Relaxed crystal structures

TiMnGe (P-62m), no spin, relaxed in r2SCAN:
{"group": "P-62m", "cell": {"a": 6.61, "c": 3.228}, "sites": [["Ti", "3g", 0.599, 0, 0.5], ["Mn", "3f", 0.2598, 0, 0], ["Ge", "2c", "1/3", "2/3", 0], ["Ge", "1b", 0, 0, 0.5]]}

Y3Ni2Ge4 (C2/m), relaxed in r2SCAN:
{"group": "C2/m", "cell": {"a": 10.616, "b": 4.13, "c": 8.033, "beta": 106.62}, "sites": [["Y", "2a", 0, 0, 0], ["Y", "4i", 0.3756, 0, 0.3072], ["Ni", "4i", 0.3066, 0, 0.6292], ["Ge", "4i", 0.0922, 0, 0.3993], ["Ge", "4i", 0.7087, 0, 0.0774]]}

Y3Ni2Ge3Si (Cm), relaxed in r2SCAN:
{"group": "Cm", "cell": {"a": 10.581, "b": 4.097, "c": 8.009, "beta": 106.3}, "sites": [["Y", "2a", 0, 0, 0], ["Y", "2a", 0.374, 0, 0.2991], ["Y", "2a", 0.6185, 0, 0.686], ["Ni", "2a", 0.2954, 0, 0.6114], ["Ni", "2a", 0.6827, 0, 0.3634], ["Si", "2a", 0.0913, 0, 0.3959], ["Ge", "2a", 0.9039, 0, 0.5919], ["Ge", "2a", 0.7078, 0, 0.0706], ["Ge", "2a", 0.2895, 0, 0.9122]]}

Y3Ni2Ge3Si (P-62m), relaxed in r2SCAN:
{"group": "P-62m", "cell": {"a": 7.013, "c": 4.029}, "sites": [["Y", "3f", 0.6644, 0, 0], ["Ge", "3g", 0.3437, 0, 0.5], ["Ni", "2d", "1/3", "2/3", 0.5], ["Si", "1b", 0, 0, 0.5]]}

Y3Ni2Ge3Si (I41md), relaxed in r2SCAN:
{"group": "I4_1md", "cell": {"a": 4.026, "c": 42.34}, "sites": [["Y", "4a", 0, 0, 0.001], ["Y", "4a", 0, 0, 0.3339], ["Y", "4a", 0, 0, 0.6676], ["Ge", "4a", 0, 0, 0.1372], ["Ge", "4a", 0, 0, 0.4759], ["Ge", "4a", 0, 0, 0.8067], ["Si", "4a", 0, 0, 0.1939], ["Ni", "4a", 0, 0, 0.5299], ["Ni", "4a", 0, 0, 0.8613]]}

Y3Ni2Ge3Si (Amm2), relaxed in r2SCAN:
{"group": "Amm2", "cell": {"a": 4.001, "b": 4.095, "c": 20.956}, "sites": [["Y", "2a", 0, 0, 0.2258], ["Y", "2a", 0, 0, 0.5549], ["Y", "2a", 0, 0, 0.8882], ["Ge", "2b", 0.5, 0, -0.0038], ["Si", "2b", 0.5, 0, 0.1107], ["Ge", "2b", 0.5, 0, 0.3356], ["Ni", "2b", 0.5, 0, 0.4472], ["Ge", "2b", 0.5, 0, 0.672], ["Ni", "2b", 0.5, 0, 0.7809]]}

Y3Ni2Ge3Si (Fdd2), relaxed in r2SCAN:
{"group": "Fdd2", "cell": {"a": 5.704, "b": 17.031, "c": 14.114}, "sites": [["Y", "8a", 0, 0, 0], ["Y", "16b", -0.0012, 0.3331, -0.0024], ["Ge", "8a", 0, 0, 0.4089], ["Ge", "16b", 0.0095, 0.335, 0.4195], ["Si", "8a", 0, 0, 0.5812], ["Ni", "16b", -0.0149, 0.3316, 0.5816]]}
